Relaxed structures from a DFT study of one NO molecule in borophosphosilicate glass with three B and two P to 14 Si (modelled as Si28B6P4O75)

They can include metastable forms, forms that only their symmetry keeps from distorting, and reference structures, such as a clean host or a free molecule. Many lattices were held, and may come from another functional. Learned potentials proposed many of the starting structures, and made any amorphous part.

A cell of the film with one added NO (6 B, 1 N, 76 O, 4 P and 28 Si atoms, net moment 1 μB), relaxed in r2SCAN+rVV10:
115
Lattice="11.6022 -0.2262 0.2442 -0.2275 11.764 -0.137 0.246 -0.1383 11.7051" pbc="T T T"
Si 5.86 8.488 0.04
O 10.667 0.463 0.292
O 8.285 1.513 0.252
O 4.873 9.739 0.274
O 5.217 7.081 0.527
O 9.799 3.586 0.577
O 8.264 10.784 0.71
Si 10.179 5.109 0.933
O 7.232 8.676 0.87
Si 9.223 0.447 1.014
O 2.505 3.161 1.011
O 0.112 5.431 1.199
O 4.786 0.511 1.276
P 1.919 9.023 1.372
O 2.611 10.429 1.381
Si 4.24 10.706 1.39
B 7.895 9.713 1.46
O 4.302 4.838 1.559
O 6.854 5.49 1.828
Si 5.329 6.077 1.796
O 2.748 7.951 1.921
P 3.023 4.068 2.024
O 9.224 5.69 2.085
O 0.557 9.211 2.129
O 0.759 0.57 2.295
B 0.862 5.814 2.276
B 7.955 6.097 2.372
O 9.386 0.868 2.581
N 1.723 1.136 2.625
O 2.058 5.188 2.556
O 8.2 9.676 2.784
O 4.952 10.323 2.78
O 0.431 6.757 3.162
O 5.008 6.757 3.204
O 7.796 7.122 3.249
O 3.456 3.387 3.359
Si 0.073 8.307 3.433
O 10.105 8.238 3.842
Si 8.525 8.462 3.801
O 7.416 0.876 4.039
P 8.984 0.765 4.084
Si 4.517 10.203 4.327
O 2.918 10.397 4.358
O 9.402 2.165 4.685
Si 4.9 7.157 4.748
O 0.789 8.901 4.727
O 9.313 11.411 4.696
O 5.282 2.22 4.757
Si 3.782 2.797 4.831
O 4.921 8.764 4.916
Si 6.256 1.012 5.188
O 0.256 1.903 5.19
O 5.249 11.369 5.175
O 2.834 1.578 5.291
O 3.51 6.553 5.306
O 7.887 8.664 5.268
Si 1.766 9.965 5.412
O 1.256 5.008 5.47
O 6.183 6.622 5.609
Si 10.491 2.39 5.89
O 3.628 4.007 5.901
O 1.044 11.333 5.88
Si 1.441 1.174 6.01
O 10.631 4.001 6
B 11.558 4.985 6.064
Si 2.736 5.361 6.054
Si 7.386 7.5 6.273
O 11.183 6.243 6.5
O 6.939 1.394 6.594
O 8.688 6.525 6.615
O 2.495 9.19 6.619
O 10.023 1.821 7.315
P 10.041 6.989 7.283
O 10.263 8.423 7.334
O 1.354 1.756 7.513
O 2.535 5.791 7.589
O 6.855 8.122 7.65
Si 2.977 9.338 8.134
Si 6.83 1.175 8.186
O 4.405 8.66 8.384
O 5.652 0.124 8.516
O 3.015 10.917 8.484
O 8.222 0.588 8.742
O 10.012 6.277 8.695
Si 9.698 1.241 8.779
Si 5.743 7.853 8.775
O 3.575 1.75 8.858
Si 2.013 2.186 8.924
O 6.49 2.573 8.93
O 5.437 6.269 8.931
O 1.9 3.763 9.112
Si 2.135 5.35 9.092
O 1.865 8.66 9.073
Si 4.203 0.297 9.195
O 10.722 0.119 9.328
O 0.764 6.027 9.564
O 9.727 2.48 9.841
B 4.689 5.501 9.781
O 3.366 5.794 10.032
Si 10.931 6.479 10.037
O 1.249 1.443 10.139
O 6.379 8.337 10.168
Si 0.906 9.094 10.28
O 0.612 10.652 10.343
Si 6.232 3.172 10.419
O 5.219 4.399 10.351
O 11.136 8.036 10.412
Si 11.72 0.089 10.61
O 4.295 0.162 10.8
O 7.665 3.648 11.016
Si 8.994 2.767 11.263
O 10.178 5.799 11.272
O 5.612 2.068 11.419
O 1.727 8.637 11.614
B 4.967 0.921 11.726

A cell of the film with one added NO (6 B, 1 N, 76 O, 4 P and 28 Si atoms, net moment 1 μB), relaxed in r2SCAN+rVV10:
115
Lattice="11.6022 -0.2262 0.2442 -0.2275 11.764 -0.137 0.246 -0.1383 11.7051" pbc="T T T"
Si 5.784 8.548 0.125
O 1.378 8.887 0.068
O 10.621 0.354 0.278
O 8.353 1.61 0.306
O 4.753 9.774 0.299
O 9.916 3.653 0.564
O 5.174 7.109 0.571
O 2.515 3.414 0.839
Si 10.266 5.186 0.916
O 8.052 10.915 0.851
N 10.353 9.38 0.961
Si 9.209 0.474 1.058
O 9.867 8.327 1.09
O 7.071 8.788 1.065
O 0.184 5.544 1.214
O 4.84 0.588 1.297
O 2.581 10.608 1.439
Si 4.225 10.8 1.42
P 1.924 9.182 1.486
B 7.744 9.832 1.624
O 4.396 4.846 1.746
O 6.914 5.595 1.842
Si 5.376 6.138 1.858
P 3.019 4.142 1.99
O 2.8 8.132 2.004
O 9.28 5.741 2.053
B 0.915 5.918 2.303
O 0.624 9.383 2.337
B 8.031 6.169 2.388
O 9.503 0.877 2.615
O 2.113 5.291 2.589
O 4.939 10.407 2.807
O 8.149 9.764 2.918
O 3.258 3.237 3.247
O 0.464 6.859 3.187
O 5.099 6.873 3.248
O 7.907 7.162 3.308
Si 0.115 8.388 3.565
O 10.15 8.365 3.946
Si 8.559 8.531 3.884
O 7.486 0.957 4.023
P 9.05 0.821 4.11
Si 4.567 10.277 4.371
O 2.967 10.424 4.473
O 5.287 2.251 4.578
O 9.48 2.228 4.683
Si 3.78 2.802 4.724
Si 4.96 7.248 4.795
O 9.345 11.482 4.769
O 0.846 8.9 4.881
O 5.009 8.853 4.965
Si 6.29 1.116 5.134
O 0.327 1.922 5.195
O 5.321 11.459 5.179
O 2.892 1.599 5.33
O 3.551 6.659 5.32
O 7.916 8.704 5.35
O 1.334 5.069 5.468
Si 1.825 9.984 5.534
O 3.724 4.079 5.715
O 6.207 6.684 5.689
B 0.034 5.261 5.812
Si 10.572 2.436 5.887
Si 1.495 1.2 6.048
O 10.719 4.045 5.988
Si 2.829 5.403 6.015
O 1.098 11.361 5.972
Si 7.446 7.518 6.339
O 6.914 1.602 6.54
O 11.249 6.291 6.483
O 8.747 6.514 6.584
O 2.529 9.201 6.75
O 10.096 1.892 7.317
P 10.084 7.005 7.262
O 10.272 8.443 7.318
O 1.392 1.806 7.541
O 2.709 5.715 7.584
O 7.015 8.095 7.769
Si 6.845 1.339 8.133
Si 3.113 9.387 8.226
O 5.676 0.276 8.44
O 4.574 8.753 8.374
O 3.104 10.975 8.518
O 8.227 0.714 8.671
O 10.057 6.285 8.667
Si 9.728 1.298 8.762
O 3.57 1.812 8.946
O 6.522 2.71 8.936
Si 5.853 7.9 8.857
Si 2.003 2.221 8.979
O 5.499 6.332 9.029
Si 2.22 5.357 9.081
Si 4.269 0.382 9.206
O 1.894 3.794 9.17
O 10.698 0.128 9.312
O 2.128 8.687 9.281
O 0.851 6.091 9.446
O 9.792 2.509 9.853
B 4.747 5.556 9.865
Si 11.023 6.514 9.97
O 3.411 5.811 10.063
O 1.188 1.491 10.166
O 0.683 10.7 10.245
O 11.255 8.079 10.268
O 6.424 8.406 10.275
Si 0.993 9.144 10.318
Si 6.319 3.26 10.455
O 5.294 4.478 10.468
Si 11.699 0.089 10.593
O 4.45 0.215 10.798
O 7.767 3.727 11.021
O 10.303 5.849 11.233
Si 9.087 2.833 11.279
O 5.737 2.128 11.448
B 5.085 0.983 11.737

A cell of the film with one added NO (6 B, 1 N, 76 O, 4 P and 28 Si atoms, net moment 1 μB), relaxed in r2SCAN+rVV10:
115
Lattice="11.586 -0.1033 0.2494 -0.1051 11.793 0.2544 0.2481 0.2535 11.7058" pbc="T T T"
O 8.376 1.156 0.442
Si 7.28 2.361 0.421
O -0.027 9.66 0.438
Si 1.84 6.974 0.725
O 2.145 8.596 0.79
O 0.261 6.723 0.889
O 1.883 11.076 0.876
O 5.884 1.746 1.011
O 9.556 7.981 1.05
Si 5.416 10.307 1.202
O 7.762 3.594 1.324
B 5.941 7.656 1.347
O 7.011 10.628 1.252
O 5.177 8.768 1.618
O 0.082 0.924 1.662
O 9.563 5.428 1.797
Si 10.379 6.791 1.786
Si 1.439 0.097 1.934
O 2.699 6.257 1.896
O 2.584 1.152 2.288
Si 8.933 4.05 2.34
O 4.761 11.32 2.287
Si 5.523 0.98 2.393
O 10.012 2.847 2.382
O 6.156 6.789 2.378
O 9.356 0.251 2.936
Si 10.514 1.402 2.88
O 6.842 0.853 3.284
B 3.182 1.743 3.349
O 4.538 1.861 3.325
O 10.647 7.319 3.329
O 1.073 10.828 3.372
Si 2.719 6.249 3.52
O 8.27 4.3 3.787
O 1.399 7.144 3.947
Si 5.696 7.061 3.926
Si 8.122 0.214 3.984
O 4.083 6.905 4.063
O 2.546 4.802 4.172
O 10.999 1.577 4.44
O 2.491 2.237 4.407
P 11.479 6.572 4.429
O 6.062 8.545 4.407
O 11.277 5.13 4.454
B 1.474 10.548 4.642
O 6.516 6.024 4.833
O 7.726 10.51 4.752
Si 7.542 4.815 5.122
O 2.725 10.903 5.06
O 8.527 1.165 5.236
Si 2.808 3.606 5.217
Si 6.507 9.696 5.428
O 0.569 9.922 5.449
Si 9.999 1.621 5.718
O 4.342 3.748 5.699
O 11.101 7.349 5.714
O 5.277 10.729 5.663
O 6.712 3.593 5.764
B 5.491 3.157 6.162
O 8.664 5.281 6.214
Si 0.29 8.604 6.319
Si 3.784 10.754 6.285
O 9.979 3.033 6.459
O 1.806 3.59 6.491
O 10.492 0.508 6.813
O 1.675 7.995 6.847
O 6.984 9.03 6.822
O 3.701 0.201 7.031
O 5.461 2.114 7.034
O 3.588 9.383 7.098
Si 9.43 4.309 7.269
B 2.766 8.416 7.562
O 10.854 8.813 7.744
O 0.88 1.377 7.767
Si 4.354 1.369 7.94
Si 1.704 2.786 7.892
O 10.749 5.009 7.962
P 11.006 0.762 8.276
O 3.166 2.365 8.406
O 8.374 3.916 8.413
Si 7.243 9.338 8.383
O 8.693 10.041 8.576
O 3.078 7.792 8.72
O 0.874 3.7 8.94
O 5.815 4.446 8.912
O 1.037 6.13 8.898
Si 10.234 9.711 8.903
O 6.053 10.302 8.903
O 3.551 5.233 9.01
O 11.096 11.095 9.042
O 10.186 1.612 9.126
O 7.258 7.983 9.247
O 5.084 0.812 9.258
P 11.559 4.881 9.309
B 4.883 5.353 9.33
Si 2.547 6.452 9.432
Si 7.324 4.265 9.563
O 5.242 6.463 10.063
Si 5.86 11.393 10.082
O 7.692 5.658 10.324
O 10.408 8.898 10.288
O 2.009 10.15 10.324
Si 6.755 6.971 10.392
O 10.77 4.928 10.526
O 7.356 11.828 10.533
O 7.228 3.074 10.625
O 2.542 6.618 11.027
O 5.119 10.795 11.399
O 3.192 3.303 11.516
P 1.725 10.073 11.747
O 6.734 7.711 11.819
Si 10.34 9.43 11.807
O 9.525 10.807 11.796
N 4.117 3.925 11.851
Si 8.202 11.699 11.91

A cell of the film with one added NO (6 B, 1 N, 76 O, 4 P and 28 Si atoms, net moment 1 μB), relaxed in r2SCAN+rVV10:
115
Lattice="11.586 -0.1033 0.2494 -0.1051 11.793 0.2544 0.2481 0.2535 11.7058" pbc="T T T"
O 3.593 3.569 0.21
O 8.395 1.142 0.438
Si 7.296 2.346 0.421
O -0.028 9.653 0.419
Si 1.851 6.979 0.727
O 2.144 8.603 0.805
O 1.874 11.084 0.845
O 0.275 6.709 0.891
O 5.906 1.724 1.01
O 9.565 7.962 1.032
Si 5.419 10.298 1.209
O 7.772 3.58 1.327
O 7.014 10.621 1.255
B 5.953 7.651 1.357
O 5.184 8.759 1.625
O 0.083 0.925 1.665
O 9.574 5.417 1.793
Si 10.389 6.779 1.778
Si 1.447 0.102 1.912
O 2.713 6.259 1.895
O 2.595 1.158 2.253
Si 8.938 4.045 2.345
O 4.765 11.31 2.295
Si 5.532 0.971 2.393
O 10.017 2.844 2.4
O 6.164 6.782 2.387
O 9.359 0.248 2.947
Si 10.519 1.396 2.892
O 6.84 0.841 3.299
B 3.186 1.748 3.32
O 4.542 1.861 3.312
O 10.65 7.315 3.32
O 1.101 10.827 3.348
Si 2.727 6.258 3.521
O 8.265 4.309 3.785
Si 5.7 7.065 3.933
O 1.403 7.15 3.94
Si 8.127 0.213 3.998
O 4.086 6.922 4.066
O 2.559 4.814 4.179
O 2.483 2.248 4.367
P 11.484 6.577 4.425
O 6.076 8.548 4.409
O 11.007 1.568 4.451
O 11.285 5.135 4.459
B 1.491 10.555 4.623
O 6.508 6.023 4.846
O 7.74 10.511 4.777
O 2.737 10.917 5.048
Si 7.541 4.817 5.124
O 8.532 1.175 5.242
Si 2.813 3.598 5.203
Si 6.514 9.696 5.438
O 0.581 9.931 5.426
Si 10.004 1.625 5.727
O 4.347 3.718 5.687
O 11.104 7.362 5.704
O 5.284 10.73 5.669
O 6.718 3.592 5.769
B 5.5 3.151 6.169
O 8.668 5.285 6.211
Si 0.29 8.623 6.306
Si 3.788 10.768 6.28
O 9.992 3.04 6.462
O 1.814 3.569 6.479
O 10.488 0.512 6.826
O 6.979 9.022 6.833
O 1.665 8.014 6.856
O 3.705 0.225 7.015
O 5.476 2.128 7.066
O 3.578 9.404 7.1
Si 9.439 4.319 7.267
B 2.766 8.428 7.56
O 10.839 8.846 7.714
O 0.884 1.371 7.775
Si 4.355 1.375 7.949
Si 1.705 2.782 7.889
O 10.753 5.031 7.956
P 11.006 0.767 8.288
O 3.164 2.368 8.42
O 8.386 3.925 8.414
Si 7.24 9.336 8.392
O 8.685 10.051 8.581
O 3.102 7.783 8.699
O 0.864 3.704 8.917
O 5.828 4.445 8.931
O 1.054 6.132 8.893
Si 10.228 9.719 8.896
O 6.045 10.292 8.913
O 3.569 5.234 9.022
O 10.191 1.623 9.136
O 11.089 11.1 9.058
O 5.069 0.799 9.267
P 11.565 4.892 9.3
B 4.897 5.356 9.342
O 7.27 7.981 9.258
Si 2.562 6.456 9.429
Si 7.342 4.265 9.571
O 5.257 6.461 10.083
Si 5.852 11.385 10.091
O 7.709 5.656 10.336
O 10.41 8.885 10.267
O 2.02 10.118 10.314
Si 6.772 6.97 10.405
O 10.778 4.942 10.518
O 7.347 11.826 10.538
O 7.248 3.068 10.627
O 2.553 6.646 11.021
O 5.116 10.784 11.409
N 2.849 3.39 11.483
P 1.727 10.066 11.736
O 6.753 7.71 11.832
Si 10.341 9.414 11.789
O 9.518 10.784 11.78
Si 8.204 11.688 11.908

A cell of the film with one added NO (6 B, 1 N, 76 O, 4 P and 28 Si atoms, net moment 1 μB), relaxed in r2SCAN+rVV10:
115
Lattice="11.586 -0.1033 0.2494 -0.1051 11.793 0.2544 0.2481 0.2535 11.7058" pbc="T T T"
Si 7.285 2.352 0.442
O -0.026 9.669 0.436
O 8.378 1.144 0.453
Si 1.845 6.997 0.725
O 2.149 8.619 0.796
O 1.882 11.101 0.843
O 0.269 6.736 0.896
O 5.893 1.739 1.046
O 9.561 7.98 1.045
N 4.158 3.975 1.077
Si 5.423 10.284 1.199
O 7.018 10.606 1.245
O 7.776 3.586 1.34
B 5.96 7.64 1.357
O 5.182 8.746 1.614
O 0.112 0.959 1.672
O 9.579 5.426 1.8
Si 10.385 6.794 1.788
Si 1.474 0.129 1.909
O 2.706 6.279 1.897
O 2.633 1.184 2.229
O 4.774 11.292 2.292
Si 5.543 0.943 2.416
O 10.018 2.85 2.416
Si 8.942 4.055 2.356
O 6.175 6.782 2.394
Si 10.539 1.407 2.903
O 9.397 0.24 2.952
O 6.875 0.808 3.283
B 3.206 1.749 3.324
O 10.644 7.329 3.33
O 4.564 1.798 3.377
O 1.126 10.863 3.353
Si 2.723 6.273 3.524
O 8.275 4.327 3.796
Si 5.703 7.07 3.935
O 1.401 7.171 3.939
Si 8.159 0.194 3.996
O 4.089 6.929 4.062
O 2.547 4.835 4.191
O 2.481 2.269 4.345
P 11.483 6.6 4.437
O 6.076 8.556 4.406
O 11.021 1.577 4.465
O 11.282 5.159 4.484
B 1.518 10.577 4.624
O 7.771 10.493 4.777
O 6.509 6.035 4.857
O 2.77 10.921 5.043
Si 7.541 4.826 5.133
O 8.545 1.162 5.241
Si 2.807 3.608 5.199
Si 6.533 9.693 5.438
O 0.606 9.957 5.427
Si 10.01 1.625 5.735
O 4.341 3.724 5.683
O 11.111 7.397 5.712
O 5.316 10.743 5.674
O 6.713 3.595 5.757
B 5.495 3.156 6.162
O 8.657 5.287 6.235
Si 0.315 8.649 6.308
Si 3.816 10.775 6.28
O 9.981 3.042 6.465
O 1.809 3.564 6.477
O 10.494 0.519 6.841
O 1.692 8.029 6.841
O 6.991 9.012 6.831
O 3.716 0.228 7.015
O 5.477 2.137 7.062
O 3.61 9.408 7.099
Si 9.429 4.313 7.282
B 2.787 8.44 7.557
O 10.883 8.874 7.732
O 0.885 1.38 7.795
Si 4.362 1.381 7.949
Si 1.712 2.789 7.894
O 10.746 5.021 7.97
P 11.005 0.783 8.304
O 3.171 2.374 8.419
O 8.376 3.906 8.426
Si 7.247 9.327 8.391
O 8.695 10.032 8.584
O 3.102 7.802 8.707
O 0.886 3.72 8.931
O 5.818 4.443 8.932
O 1.05 6.149 8.883
Si 10.241 9.727 8.91
O 6.058 10.294 8.905
O 3.56 5.249 9.012
O 10.19 1.652 9.14
O 11.076 11.122 9.088
O 5.081 0.801 9.262
P 11.571 4.9 9.307
B 4.887 5.352 9.348
O 7.255 7.973 9.257
Si 2.557 6.471 9.426
Si 7.328 4.256 9.578
O 5.252 6.449 10.102
Si 5.86 11.385 10.083
O 7.708 5.649 10.331
O 10.421 8.892 10.282
O 2.004 10.138 10.312
Si 6.769 6.96 10.408
O 10.794 4.953 10.532
O 7.354 11.829 10.535
O 7.223 3.072 10.649
O 2.542 6.652 11.021
O 5.123 10.779 11.4
O 3.953 3.999 11.734
P 1.725 10.084 11.737
O 6.766 7.696 11.836
Si 10.346 9.427 11.801
O 9.527 10.801 11.784
Si 8.203 11.691 11.909

A cell of the film with one added NO (6 B, 1 N, 76 O, 4 P and 28 Si atoms, net moment 1 μB), relaxed in r2SCAN+rVV10:
115
Lattice="11.586 -0.1033 0.2494 -0.1051 11.793 0.2544 0.2481 0.2535 11.7058" pbc="T T T"
O 8.402 1.151 0.44
Si 7.305 2.354 0.428
O -0.02 9.665 0.428
Si 1.857 6.996 0.725
O 2.161 8.618 0.766
O 1.884 11.097 0.843
O 0.279 6.738 0.895
O 5.918 1.729 1.026
O 9.569 7.978 1.048
O 3.883 3.853 1.064
Si 5.428 10.299 1.208
O 7.785 3.589 1.331
O 7.022 10.626 1.255
B 5.957 7.648 1.362
O 5.192 8.761 1.624
O 0.098 0.938 1.67
O 9.59 5.427 1.801
Si 10.397 6.794 1.791
Si 1.465 0.117 1.91
O 2.716 6.304 1.911
O 2.616 1.179 2.232
O 4.775 11.308 2.297
Si 5.545 0.964 2.405
O 10.025 2.851 2.412
Si 8.949 4.056 2.352
O 6.165 6.784 2.397
Si 10.533 1.404 2.899
O 9.376 0.252 2.951
O 6.857 0.832 3.305
B 3.198 1.761 3.31
O 4.556 1.848 3.329
O 10.658 7.328 3.334
O 1.126 10.848 3.352
Si 2.732 6.28 3.535
O 8.276 4.324 3.79
Si 5.708 7.073 3.943
Si 8.146 0.212 4.004
O 1.409 7.17 3.961
O 4.094 6.937 4.082
O 2.563 4.833 4.184
O 2.486 2.267 4.348
P 11.49 6.594 4.443
O 6.09 8.558 4.41
O 11.021 1.571 4.459
O 11.292 5.152 4.479
B 1.511 10.566 4.626
O 7.761 10.511 4.786
O 6.518 6.034 4.857
Si 7.548 4.825 5.131
O 2.759 10.916 5.055
O 8.546 1.177 5.247
Si 2.815 3.608 5.198
Si 6.53 9.699 5.445
O 0.596 9.943 5.424
Si 10.017 1.629 5.733
O 4.349 3.722 5.685
O 11.109 7.381 5.721
O 5.304 10.736 5.679
O 6.721 3.596 5.76
B 5.503 3.154 6.163
O 8.67 5.287 6.225
Si 0.304 8.642 6.315
Si 3.807 10.77 6.29
O 10 3.046 6.463
O 1.815 3.568 6.474
O 10.499 0.52 6.837
O 6.991 9.021 6.838
O 1.677 8.032 6.868
O 3.716 0.226 7.024
O 5.484 2.13 7.058
O 3.6 9.406 7.113
Si 9.442 4.317 7.277
B 2.774 8.444 7.579
O 10.86 8.876 7.725
O 0.892 1.381 7.79
Si 1.717 2.791 7.89
Si 4.366 1.383 7.95
O 10.757 5.026 7.969
P 11.011 0.785 8.3
O 3.178 2.38 8.413
O 8.387 3.915 8.419
Si 7.242 9.336 8.398
O 8.689 10.044 8.596
O 3.092 7.81 8.732
O 0.893 3.719 8.928
O 5.829 4.451 8.917
O 1.051 6.148 8.902
Si 10.235 9.731 8.911
O 6.052 10.302 8.911
O 3.567 5.252 8.999
O 10.198 1.655 9.137
O 11.078 11.122 9.085
O 5.084 0.811 9.268
P 11.574 4.896 9.311
B 4.893 5.351 9.343
O 7.252 7.981 9.264
Si 2.562 6.465 9.435
Si 7.337 4.264 9.569
O 5.253 6.446 10.103
Si 5.861 11.394 10.09
O 7.712 5.656 10.329
O 10.421 8.892 10.279
O 2.002 10.161 10.298
Si 6.768 6.963 10.411
O 10.79 4.938 10.531
O 7.357 11.833 10.539
O 7.237 3.077 10.637
O 2.559 6.618 11.035
O 5.126 10.79 11.408
N 3.963 3.842 11.648
P 1.729 10.088 11.723
O 6.759 7.699 11.84
Si 10.349 9.424 11.8
O 9.527 10.796 11.786
Si 8.211 11.696 11.91

A cell of the film with one added NO (6 B, 1 N, 76 O, 4 P and 28 Si atoms, net moment 1 μB), relaxed in r2SCAN+rVV10:
115
Lattice="11.586 -0.1033 0.2494 -0.1051 11.793 0.2544 0.2481 0.2535 11.7058" pbc="T T T"
O 8.435 1.299 0.349
Si 7.317 2.482 0.329
O 0.02 9.589 0.39
O 2.204 8.496 0.518
Si 1.797 6.909 0.691
O 5.935 1.883 0.943
O 0.214 6.792 0.922
O 1.883 10.898 1.14
O 7.81 3.724 1.208
O 9.545 8.1 1.189
Si 5.525 10.44 1.161
O 7.111 10.774 1.228
B 5.931 7.733 1.309
O 0.037 0.872 1.637
O 5.289 8.91 1.61
O 9.544 5.512 1.848
O 2.629 6.234 1.903
Si 10.363 6.87 1.875
Si 1.361 0.054 2.065
O 4.846 11.471 2.21
O 2.526 1.106 2.347
Si 5.539 1.154 2.324
O 10.034 2.871 2.267
Si 8.957 4.079 2.285
O 6.052 6.819 2.312
Si 10.458 1.415 2.811
O 9.259 0.306 2.873
O 2.644 8.879 3.039
O 4.484 2.029 3.178
O 6.81 1.08 3.297
B 3.169 1.728 3.354
O 10.674 7.302 3.439
Si 2.677 6.098 3.519
N 3.467 9.573 3.488
O 0.877 10.973 3.616
O 8.26 4.179 3.734
Si 8.027 0.257 3.929
Si 5.646 6.995 3.889
O 2.489 4.602 4.067
O 4.066 6.678 4.082
O 1.369 6.92 4.084
O 10.929 1.598 4.372
O 11.145 5.002 4.425
O 5.929 8.474 4.431
O 2.561 2.076 4.521
P 11.435 6.427 4.503
O 7.47 10.55 4.551
O 6.571 5.992 4.72
B 1.203 10.559 4.868
Si 7.547 4.761 5.047
Si 2.796 3.519 5.224
O 8.514 1.027 5.271
Si 6.337 9.718 5.35
O 2.407 10.878 5.43
O 0.278 9.777 5.499
O 5.065 10.694 5.625
Si 9.983 1.552 5.685
O 6.688 3.578 5.721
O 4.317 3.787 5.703
O 11.088 7.13 5.839
B 5.465 3.174 6.143
O 8.675 5.238 6.125
O 9.921 2.948 6.449
Si 0.206 8.454 6.41
Si 3.665 10.736 6.443
O 1.781 3.529 6.491
O 10.601 0.452 6.727
O 6.931 9.144 6.741
O 1.684 8.032 6.862
O 5.426 2.13 7.009
O 3.72 0.188 7.189
Si 9.405 4.267 7.198
O 3.592 9.37 7.297
B 2.699 8.437 7.693
O 0.924 1.293 7.795
Si 1.69 2.736 7.903
O 10.73 4.937 7.898
O 10.806 8.56 7.893
Si 4.371 1.419 7.999
P 11.051 0.644 8.221
O 8.332 3.939 8.341
Si 7.2 9.429 8.3
O 3.162 2.4 8.449
O 8.697 10.026 8.491
O 5.784 4.529 8.813
O 6.084 10.477 8.813
O 0.814 3.633 8.928
O 3.512 5.277 8.916
O 0.958 6.065 8.874
O 2.87 7.838 8.897
Si 10.192 9.621 8.915
O 11.147 10.953 8.928
O 10.179 1.439 9.073
B 4.837 5.412 9.249
O 7.108 8.085 9.176
O 5.179 0.966 9.31
P 11.487 4.808 9.269
Si 7.292 4.354 9.471
Si 2.446 6.391 9.453
O 5.174 6.491 10.039
Si 5.954 11.509 10.049
O 7.659 5.765 10.197
Si 6.683 7.047 10.328
O 10.253 8.909 10.363
O 2.074 10.476 10.388
O 7.204 3.178 10.545
O 10.661 4.852 10.462
O 7.474 11.874 10.48
O 2.428 6.379 11.056
O 5.232 10.868 11.354
O 6.69 7.762 11.768
P 1.767 10.093 11.754
O 9.644 10.935 11.844
Si 10.331 9.487 11.864
Si 8.306 11.819 11.87

A cell of the film with one added NO (6 B, 1 N, 76 O, 4 P and 28 Si atoms, net moment 1 μB), relaxed in r2SCAN+rVV10:
115
Lattice="11.586 -0.1033 0.2494 -0.1051 11.793 0.2544 0.2481 0.2535 11.7058" pbc="T T T"
O 0.027 9.572 0.306
O 8.52 1.1 0.388
Si 7.427 2.309 0.369
Si 1.984 6.939 0.706
O 0.411 6.6 0.773
O 2.204 8.573 0.786
O 1.867 11.043 0.807
O 6.024 1.69 0.927
O 9.682 7.83 0.932
O 7.863 3.522 1.321
Si 5.463 10.344 1.255
O 7.059 10.662 1.304
B 6.024 7.698 1.351
O 9.686 5.338 1.744
Si 10.536 6.671 1.678
O 5.248 8.796 1.658
O 11.541 0.602 1.917
O 2.83 6.27 1.913
Si 1.283 11.789 2.142
O 2.44 1.147 2.214
Si 5.511 1.086 2.336
Si 9.03 3.998 2.328
O 4.803 11.379 2.322
O 10.125 2.814 2.384
O 6.273 6.821 2.366
Si 10.481 1.332 2.891
O 9.174 0.363 2.986
O 4.421 2.059 3.013
B 3.093 1.81 3.191
O 10.851 7.191 3.213
N 9.874 9.642 3.305
O 1.155 10.687 3.308
O 6.693 1.079 3.427
Si 2.871 6.264 3.535
O 8.357 4.277 3.767
Si 5.836 7.097 3.92
O 1.538 7.124 3.988
Si 7.989 0.423 4.091
P 0.04 6.602 4.134
O 4.221 6.954 4.073
O 2.722 4.817 4.183
O 2.482 2.258 4.316
O 11.015 1.48 4.437
O 11.46 5.053 4.427
O 6.238 8.577 4.389
O 9.609 9.314 4.392
B 1.499 10.522 4.613
O 6.641 6.038 4.816
O 7.577 10.753 4.909
Si 7.648 4.815 5.108
O 2.674 11.033 5.073
Si 2.898 3.567 5.178
O 8.53 1.359 5.298
O 0.634 9.853 5.42
Si 6.479 9.73 5.477
O 11.145 7.287 5.626
Si 10.057 1.654 5.737
O 4.436 3.61 5.655
O 5.149 10.608 5.699
O 6.803 3.629 5.796
B 5.602 3.137 6.191
O 8.804 5.282 6.164
Si 0.241 8.565 6.28
Si 3.684 10.807 6.323
O 10.175 3.063 6.481
O 1.908 3.555 6.463
O 10.504 0.509 6.815
O 6.985 9.05 6.853
O 3.754 0.307 7.01
O 1.54 7.954 6.997
O 5.594 2.152 7.132
Si 9.584 4.356 7.244
O 3.322 9.514 7.182
B 2.66 8.429 7.625
O 10.683 8.82 7.578
O 0.948 1.347 7.724
Si 1.771 2.76 7.865
O 10.886 5.087 7.942
Si 4.431 1.409 7.976
P 11.08 0.72 8.263
O 3.225 2.388 8.437
O 8.534 3.981 8.398
Si 7.263 9.361 8.409
O 8.683 10.128 8.589
O 3.169 7.74 8.672
Si 10.22 9.705 8.821
O 0.917 3.668 8.897
O 5.974 4.455 8.911
O 3.697 5.2 9.004
O 1.161 6.084 9.005
O 6.038 10.261 8.961
O 11.18 11.028 8.962
O 10.287 1.534 9.171
O 5.115 0.798 9.291
P 11.647 4.87 9.311
B 5.027 5.35 9.312
O 7.374 7.995 9.252
Si 2.695 6.414 9.443
Si 7.485 4.293 9.56
O 5.364 6.467 10.043
Si 5.876 11.376 10.126
O 10.431 8.843 10.171
O 2.138 10.071 10.275
O 7.808 5.679 10.358
Si 6.864 6.991 10.401
O 10.809 4.882 10.496
O 7.413 3.068 10.583
O 7.383 11.789 10.556
O 2.775 6.613 11.032
O 5.144 10.812 11.46
Si 10.39 9.326 11.71
P 1.789 10.015 11.684
O 6.792 7.767 11.81
O 9.529 10.672 11.767
Si 8.264 11.644 11.909
